Relaxed structures from a DFT study of one CO2 molecule in hydrogenated amorphous silicon carbonitride (SiCN:H) with 39% H (modelled as Si36N22C28H54)

They can include metastable forms, forms that only their symmetry keeps from distorting, and reference structures, such as a clean host or a free molecule. Many lattices were held, and may come from another functional. Learned potentials proposed many of the starting structures, and made any amorphous part.

A cell of the film with one added CO2 (29 C, 54 H, 22 N, 2 O and 36 Si atoms), relaxed in r2SCAN+rVV10:
143
Lattice="11.2074 -0.1609 0 -0.1613 11.5685 -0.4409 -0.002 -0.445 11.0987" pbc="T T T"
C 5.523 8.376 -0.294
C 1.003 7.995 -0.216
Si 3.719 2.166 -0.064
H 0.076 8.524 0.054
N 3.313 3.851 0.183
N 8.096 6.857 0.18
N 6.511 10.996 0.209
C 5.614 2.418 0.298
Si 4.637 6.879 0.365
Si 7.437 5.291 0.514
H 6.23 0.332 0.695
N 5.686 5.484 0.659
H 1.528 7.699 0.687
H 10.043 10.684 0.657
N 9.037 10.598 0.775
Si 2.854 11.049 0.807
Si 4.857 4.017 1.029
H 8.534 7.332 0.964
Si 5.78 9.675 0.966
H 5.891 1.848 1.195
N 3.202 1.211 1.285
H 0.63 11.293 1.386
N 4.275 10.248 1.632
H 3.019 8.107 1.735
H 0.456 2.16 1.793
C 3.674 7.252 1.896
C 1.413 10.76 1.934
N 7.044 9.135 1.997
H 1.116 9.706 2.015
H 3.059 6.376 2.129
H 9.181 4.619 2.175
C 8.085 4.675 2.156
Si 8.556 9.896 2.323
H 7.7 3.666 2.362
H 0.813 4.681 2.427
H 6.892 8.274 2.518
H 9.48 8.766 2.63
H 10.431 10.869 2.588
C 4.277 3.636 2.734
H 4.293 7.484 2.759
Si 3.506 1.935 2.894
H 3.56 4.418 3.01
H 7.759 5.322 2.98
Si 0.512 2.5 3.239
H 5.774 1.244 3.281
N 0.569 4.223 3.299
Si 4.474 10.739 3.301
H 5.074 3.66 3.479
C 4.818 0.975 3.749
H 1.278 7.214 3.693
H 9.441 2.071 3.753
H 5.791 7.466 3.817
N 8.482 10.864 3.877
Si 1.772 -0.16 4.128
C 2.022 1.745 4.051
N 10.324 1.672 4.074
H 3.881 6.125 4.108
N 2.989 10.532 4.215
Si 10.239 -0.054 4.293
N 5.823 10.1 4.266
H 7.194 1.931 4.642
C 1.336 6.806 4.713
Si 0.582 5.079 4.8
N 0.244 11.163 4.794
H 9.491 4.105 4.913
H 5.171 4.718 4.876
Si 5.74 8.476 4.911
Si 7.133 11.102 4.983
H 9.492 5.859 5.128
Si 3.157 6.802 5.181
H 0.751 7.486 5.344
H 8.188 8.219 5.273
C 10.016 4.935 5.397
C 6.88 1.387 5.542
Si 5.024 1.3 5.566
C 4.035 8.395 5.733
Si 2.246 2.548 5.793
Si 3.417 10.194 5.849
N 1.581 4.162 5.887
C 7.319 7.977 5.901
H 7.332 4.595 5.996
H 7.259 6.884 6.002
Si 4.904 4.405 6.296
C 4.054 2.672 6.39
H 9.539 1.95 6.513
H 9.918 4.77 6.474
N 4.697 -0.066 6.675
H 0.204 2.192 6.832
C 6.732 4.187 6.821
C 3.696 5.826 6.792
Si 0.756 -0.097 6.946
C 7.313 10.688 6.875
C 1.157 1.702 7.079
Si 7.251 2.381 7.073
O 10.218 7.512 7.091
C 2.074 10.448 7.116
Si 2.088 5.025 7.313
H 1.627 9.461 7.27
Si 4.2 7.528 7.358
H 10.175 9.773 7.449
C 9.001 1.914 7.469
H 1.125 6.137 7.546
Si 7.195 8.899 7.524
C 10.357 10.841 7.62
H 6.989 4.777 7.708
C 10.052 6.68 7.896
Si 5.871 -0.137 7.97
N 5.678 8.161 7.992
Si 8.856 0.166 8.183
Si 4.468 2.309 8.224
H 9.541 2.526 8.202
C 6.168 1.633 8.412
H 10.809 10.89 8.627
N 2.047 3.991 8.719
O 9.87 5.853 8.7
N 3.272 8.147 8.739
H 0.713 8.829 8.71
Si 2.97 11.055 8.724
Si 1.597 2.291 8.773
N 4.662 3.889 8.903
C 4.783 10.621 8.935
H 6.955 6.278 9.132
H 9.129 8.673 9.222
C 3.15 1.351 9.299
H 5.58 4.132 9.261
H 7.952 4.118 9.321
Si 4.811 8.812 9.327
C 8.044 8.857 9.296
H 3.29 6.645 9.609
Si 1.847 8.645 9.638
H 0.476 2.094 9.737
Si 3.306 4.354 9.856
C 8.38 0.493 10.019
Si 6.996 1.908 10.084
Si 7.215 7.357 10.121
H 5.163 -0.329 10.249
N 2.392 10.203 10.242
C 7.91 3.582 10.277
N 3.446 5.942 10.335
H 9.287 0.955 10.449
H 0.704 6.631 10.363
H 8.972 3.363 10.486
Si 7.998 10.43 10.491

A cell of the film with one added CO2 (29 C, 54 H, 22 N, 2 O and 36 Si atoms), relaxed in r2SCAN+rVV10:
143
Lattice="11.2074 -0.1609 0 -0.1613 11.5685 -0.4409 -0.002 -0.445 11.0987" pbc="T T T"
C 0.972 7.956 -0.162
C 5.52 8.338 -0.206
Si 3.708 2.128 0.02
H 0.074 8.515 0.142
N 6.462 10.961 0.207
N 3.306 3.812 0.266
N 8.095 6.814 0.25
C 5.605 2.385 0.381
Si 4.628 6.848 0.456
Si 7.421 5.253 0.59
N 5.674 5.452 0.749
H 1.496 7.605 0.721
H 9.984 10.98 0.744
H 6.246 0.315 0.806
N 8.992 10.785 0.837
Si 2.843 11.009 0.882
H 8.588 7.271 1.012
Si 5.778 9.656 1.027
Si 4.844 3.982 1.116
H 5.887 1.816 1.277
N 3.174 1.174 1.365
H 0.597 11.108 1.454
N 4.28 10.224 1.708
H 2.986 8.074 1.782
H 0.299 2.154 1.974
C 3.651 7.234 1.978
N 7.08 9.173 2.045
C 1.421 10.671 2.02
H 1.213 9.599 2.14
C 8.03 4.578 2.226
H 3.043 6.356 2.225
H 9.117 4.458 2.259
Si 8.54 10.028 2.346
H 7.582 3.588 2.396
H 9.585 9.008 2.51
H 0.396 4.731 2.596
H 6.946 8.342 2.619
H 10.455 11.148 2.633
O 10.31 6.728 2.69
C 4.239 3.61 2.814
H 4.256 7.502 2.842
Si 3.474 1.908 2.973
H 3.497 4.383 3.05
H 7.723 5.221 3.061
H 5.748 1.238 3.359
Si 0.462 2.515 3.41
Si 4.469 10.716 3.377
N 0.552 4.229 3.463
H 5.009 3.655 3.585
C 10.202 7.405 3.642
C 4.796 0.955 3.829
H 1.431 7.194 3.805
Si 1.592 11.373 3.761
H 5.822 7.471 3.878
N 8.487 10.892 3.942
C 1.996 1.719 4.135
H 9.435 2.23 4.162
H 4.011 6.095 4.196
N 5.83 10.081 4.331
N 2.981 10.502 4.291
Si 10.231 0.018 4.412
N 10.315 1.753 4.359
O 10.114 8.034 4.621
H 7.177 1.91 4.718
C 1.456 6.774 4.82
N 0.23 11.139 4.87
H 5.197 4.647 4.973
Si 0.617 5.094 4.952
H 9.353 5.36 4.96
Si 5.756 8.462 4.993
Si 7.128 11.086 5.055
Si 3.257 6.744 5.266
H 8.177 8.203 5.382
H 0.95 7.49 5.476
Si 5.012 1.27 5.646
C 6.867 1.364 5.619
C 10.115 5.092 5.702
C 4.062 8.366 5.818
Si 2.244 2.513 5.889
Si 3.413 10.157 5.922
N 1.601 4.133 5.994
C 7.311 7.949 5.997
H 9.832 4.114 6.108
H 7.342 4.563 6.097
H 7.255 6.855 6.088
Si 4.919 4.358 6.396
C 4.05 2.636 6.481
H 10.062 5.82 6.518
H 9.538 1.921 6.588
N 4.69 -0.101 6.745
H 0.2 2.155 6.912
C 6.742 4.15 6.919
C 3.733 5.787 6.887
C 7.303 10.656 6.945
Si 0.75 -0.137 7.022
C 1.149 1.664 7.17
Si 7.245 2.344 7.155
C 2.068 10.409 7.187
H 1.624 9.421 7.344
Si 2.107 5.004 7.412
Si 4.215 7.496 7.448
C 8.998 1.875 7.539
H 10.138 9.717 7.45
H 1.137 6.114 7.646
Si 7.192 8.867 7.615
C 10.338 10.776 7.672
H 6.996 4.735 7.809
Si 5.858 -0.174 8.043
N 5.682 8.13 8.093
Si 8.847 0.13 8.242
Si 4.458 2.272 8.31
H 9.535 2.476 8.283
C 6.156 1.595 8.486
H 10.775 10.77 8.686
N 2.051 3.957 8.807
N 3.269 8.108 8.818
H 0.704 8.777 8.76
Si 2.956 11.018 8.799
Si 1.592 2.26 8.86
N 4.662 3.849 8.994
C 4.764 10.588 9.003
H 6.961 6.252 9.204
H 5.581 4.089 9.35
H 9.129 8.615 9.29
C 3.139 1.314 9.382
H 7.967 4.086 9.395
Si 4.801 8.783 9.417
C 8.051 8.833 9.383
H 3.281 6.612 9.698
Si 1.831 8.602 9.702
H 0.471 2.068 9.826
Si 3.306 4.319 9.947
C 8.365 0.481 10.061
Si 6.982 1.879 10.152
Si 7.214 7.328 10.197
H 5.146 -0.359 10.313
N 2.377 10.162 10.315
C 7.898 3.55 10.35
N 3.442 5.908 10.423
H 0.622 6.626 10.389
H 9.274 0.929 10.503
Si 7.972 10.436 10.528
H 8.95 3.314 10.587

A cell of the film with one added CO2 (29 C, 54 H, 22 N, 2 O and 36 Si atoms), relaxed in r2SCAN+rVV10:
143
Lattice="11.5256 -0.1591 -0.205 -0.1579 11.5632 0.3042 -0.2046 0.3051 11.4798" pbc="T T T"
H 8.358 5.584 0.087
C 0.54 6.87 0.211
H 10.507 8.976 0.232
H -0.052 3.523 0.271
C 5.926 3.784 0.263
Si 0.418 8.754 0.304
Si 5.966 1.933 0.366
C 5.529 7.552 0.354
H 8.171 1.095 0.502
H 4.937 4.154 0.564
H 1.527 6.584 0.593
H 5.323 6.528 0.705
Si 10.762 5.587 0.762
H 6.667 4.242 0.928
C 11.425 3.837 1.057
N 2.228 2.068 1.53
H 10.618 3.307 1.589
N 5.705 10.329 1.575
H 2.54 4.607 1.738
N 1.25 9.401 1.714
Si 2.949 9.66 1.698
Si 5.616 8.608 1.939
N 5.64 1.446 1.974
H 9.004 6.157 2.032
Si 1.513 3.599 2.137
H 7.868 8.398 2.07
N 10.011 6.205 2.195
H 9.996 9.045 2.181
H 5.005 2.153 2.347
H 3.601 7.345 2.295
H 1.488 6.326 2.645
N 3.353 11.146 2.567
C 3.89 8.331 2.708
Si 5.088 11.393 2.744
H 0.029 0.483 2.847
Si 2.486 0.866 2.803
H 7.581 5.349 2.81
N 7.112 8.33 2.755
H 4.66 4.795 3.065
C 10.471 8.913 3.16
H 6.712 2.74 3.274
Si 0.639 9.718 3.324
H 8.29 0.94 3.402
H 9.051 3.488 3.643
Si 10.285 7.113 3.639
C 0.735 11.59 3.66
H 9.908 9.544 3.843
Si 1.502 5.819 4.038
N 3.338 1.737 4.087
C 1.223 3.925 4.078
C 6.263 2.863 4.259
Si 7.909 5.508 4.255
H 0.73 0.182 4.434
Si 5.263 4.419 4.375
Si 3.134 8.199 4.449
Si 7.613 8.535 4.388
Si 7.637 0.128 4.465
N 1.474 8.755 4.512
C 5.657 11.306 4.469
Si 5.021 1.435 4.628
C 9.053 3.956 4.645
C 8.744 7.098 4.67
Si 11.005 4.385 4.942
N 2.881 6.478 4.853
N 8.213 10.13 4.866
N 6.335 5.634 4.987
C -0.006 6.403 4.958
Si 2.558 2.979 5.146
N 6.213 8.379 5.338
Si 7.673 2.872 5.535
H 9.043 10.137 5.454
C 4.028 4.061 5.687
H 9.075 7 5.712
Si 5.42 9.872 5.714
N 7.775 1.128 5.941
Si 0.728 7.924 5.894
C 3.756 9.203 5.908
H 10.003 8.843 6.012
H 2.991 9.972 5.985
Si 6.046 6.877 6.16
H 11.344 3.854 6.279
Si 3.367 5.622 6.321
H 2.352 11.404 6.293
C 4.885 1.388 6.411
C 10.953 8.809 6.534
Si 3.185 0.748 6.942
H 0.995 1.929 6.906
C 2.045 2.253 6.885
H -0.187 9.986 6.879
Si 6.457 0.692 7.048
Si 5.057 3.16 6.97
N 4.534 6.707 6.974
C 6.898 3.642 7.068
H 7.034 4.721 7.103
H 7.122 6.802 7.188
N 1.877 7.774 7.249
Si 3.592 8.118 7.4
C 6.074 10.441 7.356
H 10.744 8.395 7.526
N 2.326 5.033 7.597
H 6.969 9.861 7.62
H 7.294 3.233 7.999
O 10.685 5.832 8.123
H 1.357 7.611 8.109
H 1.913 5.726 8.206
Si 2.558 3.449 8.291
C 10.476 4.705 8.36
N 4.251 3.091 8.507
O 10.261 3.588 8.625
N 6.351 1.302 8.685
Si 4.919 10.286 8.797
H 8.959 11.064 8.841
N 4.156 8.711 8.94
C 3.462 11.548 8.876
H 9.589 1.067 9.225
Si 4.649 1.529 9.164
C 9.046 0.138 9.426
H 0.978 8.904 9.443
H -0.141 10.247 9.613
Si 7.281 0.483 9.887
C 2.013 3.437 10.126
C 0.735 9.767 10.069
H 0.92 3.438 10.227
Si 2.203 10.916 10.225
H 9.145 6.542 10.268
C 6.01 10.562 10.299
H 2.358 4.431 10.466
H 9.044 4.79 10.542
H 0.352 6.91 10.621
H 9.387 11.173 10.553
N 1.654 0.694 10.738
H 5.909 4.429 10.718
H 2.903 7.264 10.675
Si 3.901 8.366 10.66
H 6.47 9.651 10.685
H 0.647 0.685 10.87
C 4.381 1.387 10.971
C 9.107 5.763 11.039
N 7.231 1.503 11.288
Si 2.553 2.027 11.325
H 6.294 7.789 11.324
C 3.287 9.97 11.402
Si 4.759 11.078 11.547

A cell of the film with one added CO2 (29 C, 54 H, 22 N, 2 O and 36 Si atoms), relaxed in r2SCAN+rVV10:
143
Lattice="11.5256 -0.1591 -0.205 -0.1579 11.5632 0.3042 -0.2046 0.3051 11.4798" pbc="T T T"
H 8.66 4.519 0.047
C 0.514 6.86 0.198
H 10.502 8.98 0.229
H -0.025 3.497 0.314
C 5.875 3.792 0.272
C 5.535 7.556 0.341
Si 0.409 8.747 0.303
Si 5.946 1.941 0.372
H 8.147 1.101 0.514
H 4.868 4.135 0.55
H 1.51 6.575 0.561
H 5.337 6.531 0.69
Si 10.774 5.549 0.776
H 6.583 4.276 0.954
C -0.068 3.979 1.3
N 2.237 2.066 1.54
H 10.653 3.297 1.639
N 5.705 10.331 1.575
N 1.25 9.394 1.703
Si 2.951 9.654 1.696
H 2.568 4.602 1.797
Si 5.62 8.607 1.929
N 5.631 1.446 1.979
H 8.994 6.115 2.026
H 7.87 8.373 2.07
Si 1.533 3.593 2.175
N 10 6.191 2.186
H 9.997 9.038 2.164
H 3.608 7.336 2.285
H 4.997 2.15 2.359
N 3.353 11.136 2.574
H 1.461 6.313 2.656
C 3.897 8.322 2.698
Si 5.088 11.39 2.749
H 0.031 0.485 2.831
Si 2.489 0.86 2.807
H 7.572 5.336 2.815
N 7.109 8.325 2.751
H 4.656 4.791 3.07
C 10.469 8.906 3.144
H 6.709 2.738 3.281
Si 0.638 9.715 3.307
H 8.297 0.938 3.415
Si 10.274 7.108 3.627
C 0.731 11.587 3.648
H 9.063 3.496 3.659
H 9.9 9.535 3.825
N 3.332 1.735 4.096
C 1.217 3.927 4.116
Si 1.487 5.818 4.055
C 6.259 2.862 4.265
Si 7.901 5.505 4.259
H 0.724 0.185 4.42
Si 5.258 4.416 4.38
Si 3.141 8.193 4.437
Si 7.608 8.535 4.385
Si 7.641 0.125 4.476
N 1.487 8.752 4.481
C 5.659 11.306 4.473
Si 5.018 1.435 4.634
C 9.047 3.961 4.662
C 8.735 7.098 4.661
N 2.877 6.477 4.852
N 8.215 10.124 4.87
Si 10.984 4.403 5.004
N 6.326 5.636 4.989
C -0.02 6.421 4.97
Si 2.554 2.979 5.162
N 6.21 8.382 5.339
H 9.061 10.112 5.434
Si 7.667 2.874 5.543
C 4.026 4.061 5.694
H 9.079 6.988 5.697
Si 5.417 9.875 5.716
Si 0.721 7.964 5.868
C 3.75 9.204 5.898
H 11.134 9.99 5.949
N 7.772 1.129 5.951
H 2.987 9.977 5.964
Si 6.034 6.881 6.155
Si 3.362 5.624 6.321
H 9.946 8.709 6.287
H 2.344 11.399 6.301
C 4.877 1.389 6.416
H 11.294 3.916 6.368
C 10.989 9 6.4
Si 3.177 0.746 6.947
H 0.988 1.928 6.904
C 2.039 2.249 6.892
Si 5.051 3.162 6.978
N 4.524 6.715 6.973
Si 6.449 0.694 7.053
C 6.89 3.644 7.074
H 7.029 4.723 7.1
H 7.11 6.799 7.185
N 1.855 7.794 7.236
Si 3.577 8.126 7.394
C 6.068 10.443 7.359
H 11.193 9.126 7.465
N 2.319 5.036 7.591
H 6.961 9.864 7.631
H 7.29 3.244 8.007
O 10.051 6.606 8.111
H 1.334 7.623 8.095
H 1.823 5.709 8.159
Si 2.544 3.453 8.292
N 4.238 3.096 8.511
C 9.403 7.467 8.568
N 6.338 1.31 8.688
Si 4.913 10.289 8.799
H 8.965 11.16 8.808
N 4.144 8.716 8.936
C 3.454 11.549 8.882
O 8.773 8.339 9.024
Si 4.636 1.534 9.168
H 9.579 1.124 9.286
C 9.041 0.18 9.427
H 0.979 8.904 9.443
H -0.146 10.252 9.627
Si 7.271 0.497 9.892
C 1.989 3.432 10.124
H 9.472 5.128 10.127
C 0.731 9.763 10.072
H 0.892 3.429 10.208
Si 2.2 10.917 10.23
C 6.008 10.569 10.299
H 2.318 4.431 10.465
H 9.381 11.17 10.525
H 0.316 6.897 10.607
N 1.644 0.688 10.749
H 5.87 4.444 10.731
H 2.901 7.266 10.679
Si 3.9 8.367 10.657
H 6.475 9.661 10.681
H 0.639 0.67 10.889
H 8.559 6.461 10.878
C 4.368 1.389 10.974
C 9.142 5.554 11.08
N 7.215 1.519 11.292
Si 2.54 2.028 11.33
H 6.298 7.801 11.307
C 3.287 9.97 11.401
Si 4.756 11.081 11.549

A cell of the film with one added CO2 (29 C, 54 H, 22 N, 2 O and 36 Si atoms), relaxed in r2SCAN+rVV10:
143
Lattice="11.5256 -0.1591 -0.205 -0.1579 11.5632 0.3042 -0.2046 0.3051 11.4798" pbc="T T T"
C 0.609 6.875 0.217
H 10.506 8.918 0.234
H -0.051 3.501 0.292
C 5.902 3.796 0.259
Si 0.429 8.751 0.302
Si 5.942 1.946 0.372
C 5.516 7.561 0.351
H 8.135 1.086 0.529
H 4.913 4.166 0.562
H 1.589 6.611 0.63
Si 10.813 5.591 0.729
H 5.302 6.541 0.705
H 6.643 4.266 0.917
C 11.441 3.839 1.066
N 2.224 2.067 1.53
H 10.628 3.341 1.619
N 5.688 10.34 1.572
N 1.238 9.422 1.712
Si 2.937 9.668 1.698
H 2.557 4.601 1.753
H 9.002 6.168 1.948
Si 5.604 8.619 1.934
N 5.613 1.459 1.977
Si 1.521 3.599 2.146
N 10.006 6.222 2.131
H 7.856 8.395 2.057
H 9.988 9.08 2.162
H 4.966 2.158 2.346
H 3.592 7.351 2.295
H 1.506 6.32 2.634
N 3.342 11.149 2.574
C 3.879 8.339 2.704
N 7.103 8.345 2.745
Si 5.076 11.401 2.746
Si 2.478 0.871 2.808
H 7.581 5.346 2.793
H 0.02 0.506 2.862
H 4.651 4.808 3.058
C 10.461 8.926 3.138
H 6.702 2.749 3.265
Si 0.626 9.737 3.321
H 8.288 0.958 3.401
H 9.053 3.495 3.635
Si 10.275 7.118 3.59
C 0.726 11.604 3.667
H 9.898 9.542 3.834
Si 1.502 5.82 4.028
N 3.337 1.747 4.088
C 1.226 3.929 4.085
C 6.255 2.876 4.25
Si 7.907 5.517 4.236
H 0.725 0.186 4.442
Si 5.26 4.434 4.366
Si 3.121 8.214 4.445
Si 7.615 8.55 4.376
Si 7.632 0.14 4.459
N 1.46 8.773 4.511
C 5.655 11.318 4.467
Si 5.02 1.447 4.627
C 9.051 3.963 4.637
C 8.743 7.107 4.638
C -0.016 6.413 4.918
N 2.87 6.493 4.852
N 8.215 10.146 4.861
Si 10.997 4.407 4.954
N 6.335 5.648 4.971
Si 2.563 2.995 5.145
N 6.217 8.396 5.329
H 9.076 10.175 5.401
Si 7.658 2.897 5.526
C 4.03 4.078 5.682
H 9.092 7.009 5.673
Si 5.419 9.884 5.71
N 7.761 1.148 5.936
Si 0.716 7.917 5.878
C 3.752 9.218 5.899
H 10.003 8.874 6.035
H 2.989 9.99 5.978
Si 6.05 6.891 6.146
H 11.331 3.945 6.318
Si 3.368 5.638 6.317
H 2.342 11.421 6.294
O 10.606 0.391 6.399
C 4.883 1.402 6.412
C 10.925 8.715 6.582
Si 3.182 0.763 6.94
H 1.02 1.956 6.887
C 2.062 2.279 6.883
C 10.252 1.311 7.031
Si 5.055 3.177 6.968
N 4.537 6.725 6.961
Si 6.45 0.704 7.051
C 6.889 3.658 7.061
H 7.028 4.737 7.102
H -0.195 9.837 7.11
H 7.127 6.814 7.172
N 1.874 7.773 7.233
Si 3.588 8.129 7.387
C 6.067 10.453 7.356
H 10.648 8.152 7.485
N 2.339 5.05 7.598
H 6.959 9.87 7.624
O 9.973 2.236 7.689
H 7.296 3.247 7.985
H 1.36 7.663 8.104
H 1.899 5.737 8.195
Si 2.563 3.469 8.293
N 4.257 3.106 8.509
N 6.363 1.305 8.693
Si 4.902 10.297 8.792
N 4.14 8.724 8.931
C 3.453 11.564 8.875
H 8.994 11.033 8.956
Si 4.65 1.542 9.163
H 0.941 8.925 9.428
H -0.166 10.273 9.628
H 9.709 0.825 9.675
Si 7.256 0.471 9.918
C 8.862 11.542 9.918
H 9.662 5.298 9.985
C 2.002 3.449 10.121
C 0.715 9.784 10.065
H 0.905 3.455 10.198
Si 2.189 10.928 10.22
C 5.976 10.563 10.3
H 2.34 4.443 10.464
H 8.856 6.727 10.647
H 0.456 6.901 10.631
N 1.636 0.706 10.728
H 5.876 4.433 10.71
H 2.905 7.265 10.657
Si 3.891 8.374 10.652
H 6.435 9.653 10.686
H 9.138 10.817 10.695
H 0.647 0.647 10.947
C 9.271 5.744 10.907
C 4.365 1.397 10.968
H 8.442 5.109 11.242
N 7.206 1.507 11.305
Si 2.537 2.038 11.32
H 6.283 7.787 11.326
C 3.266 9.974 11.4
Si 4.732 11.086 11.548

A cell of the film with one added CO2 (29 C, 54 H, 22 N, 2 O and 36 Si atoms), relaxed in r2SCAN+rVV10:
143
Lattice="11.5256 -0.1591 -0.205 -0.1579 11.5632 0.3042 -0.2046 0.3051 11.4798" pbc="T T T"
C 0.456 6.955 0.217
H 0.026 3.53 0.339
C 5.959 3.812 0.302
Si 5.978 1.961 0.41
C 5.405 7.538 0.362
Si 0.4 8.849 0.35
H 10.544 9.179 0.351
H 8.14 1.043 0.577
H 4.98 4.189 0.63
H 1.453 6.673 0.583
H 5.127 6.542 0.741
Si 10.76 5.576 0.757
H 6.722 4.276 0.938
C -0.028 4.032 1.314
N 2.251 2.113 1.585
H 10.689 3.352 1.65
N 5.689 10.335 1.617
N 1.265 9.455 1.743
Si 2.956 9.709 1.733
H 2.605 4.645 1.856
Si 5.575 8.597 1.937
N 5.665 1.465 2.014
H 8.995 5.909 2.133
H 7.766 7.957 2.054
Si 1.558 3.642 2.214
N 9.975 6.199 2.167
H 3.54 7.386 2.319
H 5.038 2.174 2.398
H 9.774 9.241 2.53
N 3.358 11.187 2.614
H 1.465 6.346 2.691
N 7.042 8.203 2.729
C 3.861 8.362 2.732
Si 5.094 11.416 2.788
H 0.037 0.526 2.858
Si 2.491 0.906 2.852
H 7.573 5.331 2.866
H 4.663 4.844 3.111
H 6.707 2.783 3.321
C 10.519 8.9 3.256
Si 0.656 9.754 3.339
H 8.286 1.012 3.464
Si 10.283 7.087 3.617
H 9.058 3.521 3.696
C 0.73 11.625 3.687
N 3.328 1.779 4.143
Si 1.491 5.848 4.09
C 1.224 3.959 4.15
H 10.254 9.286 4.241
H 9.13 10.363 4.247
C 6.256 2.908 4.304
Si 7.902 5.531 4.309
Si 7.601 8.56 4.322
Si 5.263 4.467 4.421
H 0.71 0.215 4.458
Si 7.615 0.167 4.491
Si 3.121 8.233 4.473
N 1.466 8.793 4.54
C 5.636 11.36 4.522
C 8.739 7.132 4.638
Si 5.01 1.482 4.679
C 9.052 3.983 4.701
N 8.219 10.181 4.651
N 2.875 6.516 4.888
Si 10.994 4.421 5.034
N 6.332 5.686 5.032
C -0.023 6.433 4.995
Si 2.557 3.027 5.205
N 6.259 8.464 5.363
Si 7.669 2.899 5.58
C 4.033 4.108 5.736
H 9.091 7.115 5.678
Si 5.409 9.921 5.746
Si 0.696 7.98 5.915
C 3.748 9.248 5.92
N 7.761 1.153 5.983
H 2.992 10.029 5.981
H 9.994 9.094 6.13
Si 6.061 6.952 6.184
H 2.343 11.452 6.346
H 11.304 3.939 6.401
Si 3.378 5.676 6.359
C 4.877 1.437 6.462
C 10.958 8.88 6.593
C 2.045 2.309 6.94
Si 3.176 0.801 6.99
H 0.993 1.992 6.96
Si 5.06 3.207 7.019
N 4.54 6.781 6.988
H -0.079 9.996 7.028
Si 6.446 0.73 7.092
C 6.901 3.677 7.111
H 7.043 4.757 7.134
H 7.128 6.866 7.215
N 1.858 7.818 7.265
Si 3.571 8.174 7.414
C 6.055 10.481 7.395
N 2.351 5.093 7.645
H 10.737 8.405 7.554
H 6.948 9.897 7.657
H 7.299 3.278 8.045
H 1.348 7.707 8.139
H 1.899 5.779 8.234
Si 2.567 3.509 8.342
N 4.258 3.142 8.558
N 6.348 1.333 8.735
Si 4.893 10.332 8.833
H 8.971 11.155 8.833
C 3.449 11.605 8.922
O 8.849 8.337 8.986
N 4.113 8.766 8.96
Si 4.646 1.576 9.211
H 9.558 1.138 9.276
C 9.041 0.185 9.446
H 0.97 8.972 9.488
H -0.155 10.309 9.638
Si 7.274 0.499 9.929
H 9.539 5.537 9.966
C 8.558 8.429 10.112
C 0.718 9.837 10.106
C 2.019 3.497 10.174
H 0.923 3.507 10.259
C 5.986 10.59 10.334
Si 2.187 10.986 10.266
H 2.36 4.493 10.512
H 0.277 7.021 10.621
H 9.409 11.216 10.554
H 5.909 4.447 10.748
H 2.774 7.36 10.651
Si 3.82 8.416 10.67
N 1.643 0.762 10.784
H 6.382 9.671 10.759
H 0.637 0.758 10.92
C 4.379 1.434 11.019
C 9.191 5.458 11.004
H 8.872 4.418 11.146
H 8.291 6.072 11.107
O 8.265 8.521 11.239
N 7.237 1.511 11.335
H 6.154 7.689 11.333
Si 2.556 2.085 11.375
C 3.268 10.03 11.432
Si 4.747 11.12 11.589
